Relaxed surfaces of AgCdPt2 (R-3m)

Miller indices refer to the conventional cell with roughly a = 2.8 Å, c = 28.1 Å. A slab's termination, or an adsorbate's site, needn't be the most stable one. Unless it was free, the lattice is the bulk crystal's, which may come from another functional.

A (0001) slab (AgCdPt2), relaxed in RPBE with the first 2 atoms held:
4
Lattice="2.9241 0 0 -1.4621 2.5324 0 0 0 21.4388" pbc="T T F"
Ag 0 0 5.933
Pt 0 1.688 8.328
Cd 1.462 0.844 10.64
Pt 0 0 12.917

A (0001) slab with O added as an adsorbate (Ag3Cd3OPt6), relaxed in RPBE with the first 6 atoms held:
13
Lattice="0 5.0647 0 -4.3862 2.5324 0 0 0 21.4388" pbc="T T F"
Ag 0 0 5.933
Ag -1.462 2.532 5.933
Ag -2.924 5.065 5.933
Pt -2.924 1.688 8.328
Pt 0 1.688 8.328
Pt -1.462 4.221 8.328
Cd -2.917 3.38 10.627
Cd -0.007 3.38 10.627
Cd -1.462 5.901 10.627
Pt -1.463 2.389 12.979
Pt -4.263 2.605 12.979
Pt -3.051 5.138 12.979
O -1.464 4.222 13.916

A (0001) slab with O added as an adsorbate (Ag3Cd3OPt6), relaxed in RPBE with the first 6 atoms held:
13
Lattice="0 5.0647 0 -4.3862 2.5324 0 0 0 21.4388" pbc="T T F"
Ag 0 0 5.933
Ag -1.462 2.532 5.933
Ag -2.924 5.065 5.933
Pt -2.924 1.688 8.328
Pt 0 1.688 8.328
Pt -1.462 4.221 8.328
Cd -2.924 3.376 10.614
Cd 0 3.376 10.614
Cd -1.462 0.844 10.66
Pt -4.263 2.461 12.998
Pt -1.462 2.675 12.998
Pt -3.047 4.994 12.998
O -1.462 0.844 13.944

A (0001) slab with OH added as an adsorbate (Ag3Cd3HOPt6), relaxed in RPBE with the first 6 atoms held:
14
Lattice="0 5.0647 0 -4.3862 2.5324 0 0 0 21.4388" pbc="T T F"
Pt 0 0 6.006
Pt -1.462 2.532 6.006
Pt -2.924 5.065 6.006
Cd -1.462 0.844 8.28
Cd -2.924 3.376 8.28
Cd 0 3.376 8.28
Pt -4.377 4.224 10.593
Pt -1.461 4.209 10.593
Pt -2.932 6.756 10.593
Ag -1.461 2.601 12.954
Ag -2.985 5.027 12.955
Ag -4.324 7.559 12.955
O -1.462 5.907 14.478
H -1.464 5.909 15.449

A (0001) slab with OH added as an adsorbate (Ag3Cd3HOPt6), relaxed in RPBE with the first 6 atoms held:
14
Lattice="0 5.0647 0 -4.3862 2.5324 0 0 0 21.4388" pbc="T T F"
Pt 0 0 6.006
Pt -1.462 2.532 6.006
Pt -2.924 5.065 6.006
Cd -1.462 0.844 8.28
Cd -2.924 3.376 8.28
Cd 0 3.376 8.28
Pt -2.925 1.69 10.609
Pt -0.001 1.69 10.608
Pt -1.463 4.222 10.564
Ag -1.463 2.495 12.971
Ag -4.353 2.555 12.97
Ag -2.96 5.087 12.97
O -1.464 4.225 14.543
H -1.467 4.224 15.514

A (0001) slab with OH added as an adsorbate (Ag3Cd3HOPt6), relaxed in RPBE with the first 6 atoms held:
14
Lattice="0 5.0647 0 -4.3862 2.5324 0 0 0 21.4388" pbc="T T F"
Ag 0 0 5.933
Ag -1.462 2.532 5.933
Ag -2.924 5.065 5.933
Pt -2.924 1.688 8.328
Pt 0 1.688 8.328
Pt -1.462 4.221 8.328
Cd -2.953 3.36 10.654
Cd -0.01 3.395 10.658
Cd -1.451 5.891 10.658
Pt -1.488 2.522 12.91
Pt -2.946 5.048 12.91
Pt -0.019 5.054 13.012
O -0.124 4.993 15.038
H -3.721 2.916 15.388
